Relaxed surfaces of WO5Li3H (P63mc)

Miller indices refer to the conventional cell with roughly a = 6.0 Å, c = 9.3 Å. A slab's termination, or an adsorbate's site, needn't be the most stable one. Unless it was free, the lattice is the bulk crystal's, which may come from another functional.

A (10-10) slab (4 H, 12 Li, 20 O and 4 W atoms), relaxed in r2SCAN:
40
Lattice="5.9687 0 0 0 9.3095 0 0 0 25.0165" pbc="T T F"
O 1.448 4.572 7.664
O 4.521 4.572 7.664
Li 2.984 3.797 8.344
W 0 5.213 8.423
O 0 7.024 8.38
Li 1.305 8.22 8.992
Li 4.664 8.22 8.992
H 2.984 6.834 9.545
O 0 0.179 9.721
O 2.984 7.783 9.711
O 0 4.684 10.129
H 2.984 2.199 10.189
O 2.984 3.16 10.156
Li 1.367 3.685 11.03
Li 4.602 3.685 11.03
W 0 0.562 11.463
Li 2.984 8.153 11.602
O 0 2.332 11.743
O 1.434 9.153 12.2
O 4.534 9.153 12.2
O 1.55 4.498 12.816
O 4.419 4.498 12.816
O 2.984 6.986 13.273
Li 0 3.499 13.414
W 2.984 5.217 13.553
Li 1.617 8.34 13.987
Li 4.351 8.34 13.987
H 0 6.854 14.827
O 2.984 0.03 14.888
O 0 7.814 14.861
O 0 3.129 15.305
O 2.984 4.834 15.296
H 0 2.179 15.471
Li 1.68 3.565 16.025
Li 4.289 3.565 16.025
W 2.984 0.559 16.594
O 2.984 2.369 16.637
Li 0 8.452 16.673
O 1.537 9.227 17.352
O 4.432 9.227 17.352

A (10-10) slab (4 H, 12 Li, 20 O and 4 W atoms), relaxed in r2SCAN with the first 16 atoms held:
40
Lattice="5.9687 0 0 0 9.3095 0 0 0 24.2827" pbc="T T F"
H 2.984 2.172 10.816
O 2.984 3.134 10.816
O 0 4.606 10.754
H 2.984 6.826 10.816
O 2.984 7.789 10.816
O 0 9.261 10.878
Li 1.378 3.635 11.744
Li 4.591 3.635 11.744
W 0 0.559 12.539
O 0 2.357 12.539
Li 2.984 8.29 12.671
O 1.546 4.606 13.431
O 4.423 4.606 13.431
O 1.439 9.261 13.37
O 4.53 9.261 13.37
Li 0 3.635 14.13
W 2.984 0.544 6.89
O 1.54 8.88 7.002
O 4.429 8.88 7.002
Li 0 7.964 7.446
O 2.984 1.819 8.047
O 1.438 4.596 8.28
O 4.531 4.596 8.28
Li 2.984 3.613 8.946
W 0 5.191 9.085
O 0 7.046 9.081
Li 1.306 8.128 10.076
Li 4.663 8.128 10.076
W 2.984 5.13 14.339
O 2.984 6.904 14.489
Li 1.673 9.163 15.312
Li 4.296 9.163 15.312
O 0 2.597 15.667
H 0 1.622 15.786
O 2.984 1.154 15.857
O 2.984 4.216 15.884
Li 1.792 2.643 16.085
Li 4.176 2.643 16.085
O 0 9.162 16.109
H 0 9.078 17.065

A (10-11) slab (6 H, 18 Li, 30 O and 6 W atoms), relaxed in r2SCAN with the first 20 atoms held:
60
Lattice="5.9687 0 0 2.9844 10.6482 0 0 0 27.5558" pbc="T T F"
O 1.546 0.248 11.889
O 4.423 0.248 11.889
O 5.969 5.558 11.916
Li 2.984 9.709 12.029
W 2.984 0.376 12.91
H 2.984 7.528 12.94
Li 2.984 3.838 13.013
O 2.984 8.37 13.407
W 5.969 5.282 13.663
O 2.984 1.948 13.783
O 1.439 4.348 14.095
O 4.53 4.348 14.095
O 5.969 9.687 14.068
O 5.969 6.854 14.536
Li 4.591 8.358 14.461
Li 7.347 8.358 14.461
Li 1.607 2.68 15.099
Li 4.362 2.68 15.099
H 5.969 0.95 15.2
O 5.969 1.791 15.667
O 1.442 2.651 7.437
O 4.526 2.651 7.437
O 2.984 8.266 7.438
Li 2.984 1.62 7.629
W 5.969 2.802 8.421
H 5.969 10.029 8.362
Li 5.969 6.214 8.616
O 2.984 0.17 8.913
W 2.984 7.801 9.097
O 5.969 4.409 9.289
O 4.429 6.805 9.455
O 7.509 6.805 9.455
O 5.969 1.483 9.618
Li 1.355 0.149 9.892
Li 4.614 0.149 9.892
O 2.984 9.298 10.119
Li 4.565 5.162 10.487
Li 7.372 5.162 10.487
H 2.984 3.469 10.692
O 2.984 4.295 11.186
O 2.984 2.989 16.476
Li 5.969 7.169 16.464
O 4.408 8.342 16.476
O 7.529 8.342 16.476
H 5.969 4.959 17.293
Li 5.969 1.388 17.508
W 2.984 8.497 17.492
O 5.969 5.754 17.838
W 2.984 2.776 18.217
O 2.984 10.104 18.329
O 1.533 1.855 18.67
O 4.436 1.855 18.67
Li 1.662 5.773 18.695
Li 4.307 5.773 18.695
O 2.984 7.163 18.681
O 2.984 4.403 18.975
Li 1.543 0.054 19.288
Li 4.425 0.054 19.288
O 5.969 9.832 19.845
H 5.969 9.036 20.371

A (20-21) slab (10 H, 30 Li, 50 O and 10 W atoms), relaxed in r2SCAN with the first 41 atoms held:
100
Lattice="5.9687 0 0 2.9844 19.3231 0 0 0 28.3775" pbc="T T F"
H 2.984 9.68 11.67
O 2.984 10.607 11.927
O 5.969 12.042 12.262
O 1.546 2.356 12.351
O 4.423 2.356 12.351
Li 4.591 15.824 12.413
Li 7.347 15.824 12.413
Li 2.984 6.109 12.604
Li 5.969 1.234 12.764
W 5.969 7.665 12.898
H 2.984 14.165 12.915
Li 4.591 10.842 12.955
Li 7.347 10.842 12.955
O 2.984 15.092 13.172
W 2.984 2.719 13.313
O 5.969 9.397 13.379
O 1.439 6.858 13.537
O 4.53 6.858 13.537
O 5.969 16.494 13.626
O 2.984 4.451 13.794
H 2.984 18.65 14.16
O 5.969 0.254 14.417
O 2.984 1.689 14.752
O 4.423 11.326 14.841
O 7.514 11.326 14.841
Li 1.607 5.471 14.903
Li 4.362 5.471 14.903
Li 2.984 15.079 15.094
Li 5.969 10.204 15.254
Li 1.607 0.489 15.445
Li 4.362 0.489 15.445
H 5.969 3.812 15.405
W 5.969 16.635 15.389
O 5.969 4.739 15.663
W 2.984 11.689 15.804
O 5.969 18.367 15.87
O 4.53 15.828 16.027
O 7.408 15.828 16.027
O 2.984 6.142 16.116
O 2.984 13.421 16.285
H 5.969 8.297 16.65
O 1.451 3.741 7.451
O 4.517 3.741 7.451
Li 2.984 2.774 7.879
W 5.969 4.076 8.376
O 2.984 18.023 8.673
O 5.969 5.797 8.975
H 2.984 0.751 9.079
O 2.984 1.638 9.451
O 5.969 3.011 9.804
O 4.526 12.672 9.878
O 7.411 12.672 9.878
Li 1.313 6.626 9.98
Li 4.655 6.626 9.98
Li 5.969 16.443 10.307
Li 1.357 1.811 10.425
Li 4.611 1.811 10.425
H 2.984 5.184 10.417
Li 2.984 11.766 10.353
W 2.984 18.025 10.398
O 2.984 6.107 10.697
W 5.969 13.059 10.8
O 5.969 0.413 10.983
O 4.43 17.167 11.012
O 7.507 17.167 11.012
O 5.969 7.555 11.131
O 5.969 14.8 11.307
O 5.969 9.215 16.938
O 2.984 10.669 17.278
O 1.422 0.945 17.386
O 4.547 0.945 17.386
Li 4.363 14.467 17.401
Li 7.574 14.467 17.401
Li 5.969 4.764 17.545
Li 5.969 19.136 17.716
Li 1.678 9.384 17.751
Li 4.29 9.384 17.751
W 2.984 6.313 17.87
H 5.969 12.807 17.953
O 5.969 13.744 18.169
W 5.969 1.335 18.345
O 2.984 8.063 18.26
O 1.537 5.514 18.516
O 4.432 5.514 18.516
O 2.984 15.055 18.589
O 5.969 3.101 18.768
H 5.969 17.18 19.087
O 5.969 18.106 19.353
Li 1.54 3.907 19.566
Li 4.429 3.907 19.566
O 5.969 0.331 19.813
Li 5.969 13.962 20.082
Li 4.299 18.265 20.212
Li 7.638 18.265 20.212
O 2.984 3.174 20.273
W 2.984 15.244 20.358
O 2.984 17.021 20.721
H 2.984 2.524 20.973
O 4.433 14.47 20.984
O 7.504 14.47 20.984

A (20-23) slab (12 H, 36 Li, 60 O and 12 W atoms), relaxed in r2SCAN with the first 49 atoms held:
120
Lattice="5.9687 0 0 2.9844 24.2309 0 0 0 27.8165" pbc="T T F"
H 5.969 5.245 11.722
Li 1.607 6.964 11.946
Li 4.362 6.964 11.946
Li 5.969 18.952 12.099
Li 2.984 0.673 12.227
O 5.969 11.17 12.172
O 5.969 14.04 12.24
O 1.439 1.866 12.311
O 4.53 1.866 12.311
O 5.969 5.985 12.338
Li 4.591 12.661 12.379
Li 7.347 12.661 12.379
O 5.969 16.952 12.503
H 5.969 22.592 12.715
W 2.984 20.249 13.007
W 5.969 1.8 13.338
O 2.984 7.077 13.328
O 4.423 19.251 13.257
O 7.514 19.251 13.257
O 5.969 23.331 13.331
H 2.984 15.707 13.708
Li 4.591 17.425 13.932
Li 7.347 17.425 13.932
Li 5.969 5.183 14.085
O 5.969 0.271 14.226
Li 5.969 11.134 14.213
O 2.984 21.631 14.158
O 1.546 12.327 14.297
O 4.423 12.327 14.297
O 2.984 16.446 14.324
Li 4.362 23.123 14.365
Li 7.575 23.123 14.365
O 5.969 3.182 14.489
H 5.969 8.822 14.701
W 2.984 6.48 14.993
O 1.546 5.482 15.243
O 4.423 5.482 15.243
O 5.969 9.561 15.317
W 2.984 12.262 15.324
O 5.969 17.538 15.314
H 2.984 1.937 15.694
Li 1.378 3.656 15.918
Li 4.591 3.656 15.918
O 2.984 7.861 16.144
Li 2.984 15.644 16.071
O 2.984 10.732 16.212
Li 2.984 21.595 16.199
O 4.53 22.789 16.283
O 7.408 22.789 16.283
O 2.984 0.131 7.393
Li 2.984 22.854 8.149
O 1.548 5.097 8.356
O 4.421 5.097 8.356
Li 5.969 4.122 8.456
H 5.969 1.833 8.562
W 5.969 23.574 8.926
O 4.509 22.514 9.048
O 7.429 22.514 9.048
O 5.969 2.362 9.363
W 2.984 5.055 9.362
O 5.969 10.486 9.38
H 5.969 19.2 9.831
O 2.984 0.571 10.217
Li 4.476 20.981 10.186
Li 7.461 20.981 10.186
O 2.984 3.504 10.257
Li 2.984 8.376 10.285
O 4.525 15.647 10.327
O 7.412 15.647 10.327
Li 1.598 2.233 10.39
Li 4.371 2.233 10.39
Li 2.984 14.578 10.416
O 2.984 6.441 10.521
O 5.969 19.935 10.452
H 2.984 12.251 10.711
W 5.969 9.816 10.973
O 1.441 8.774 11.187
O 4.528 8.774 11.187
W 5.969 15.561 11.329
O 2.984 20.873 11.325
O 2.984 12.94 11.383
O 2.984 2.667 16.32
Li 1.57 9.383 16.402
Li 4.398 9.383 16.402
O 2.984 13.678 16.475
H 2.984 19.211 16.63
W 5.969 16.964 16.987
O 4.521 15.983 17.248
O 7.417 15.983 17.248
O 2.984 19.966 17.228
O 5.969 3.688 17.288
W 5.969 22.748 17.312
Li 4.502 14.026 17.619
Li 7.435 14.026 17.619
O 5.969 18.424 18.047
Li 2.984 2.026 18.095
O 5.969 13.199 18.11
Li 4.653 19.799 18.088
Li 7.284 19.799 18.088
Li 2.984 7.9 18.188
O 5.969 21.217 18.22
O 1.438 8.975 18.272
O 4.531 8.975 18.272
O 5.969 24.159 18.434
H 2.984 5.514 18.621
H 5.969 12.453 18.716
W 5.969 3.235 18.991
O 1.446 2.234 19.286
O 4.522 2.234 19.286
O 2.984 6.227 19.266
W 5.969 9.034 19.324
Li 1.424 0.346 19.493
Li 4.545 0.346 19.493
O 2.984 23.529 19.696
O 5.969 4.713 19.981
Li 1.306 6.225 20.098
Li 4.663 6.225 20.098
O 5.969 10.497 20.25
H 2.984 22.695 20.161
O 5.969 7.54 20.365
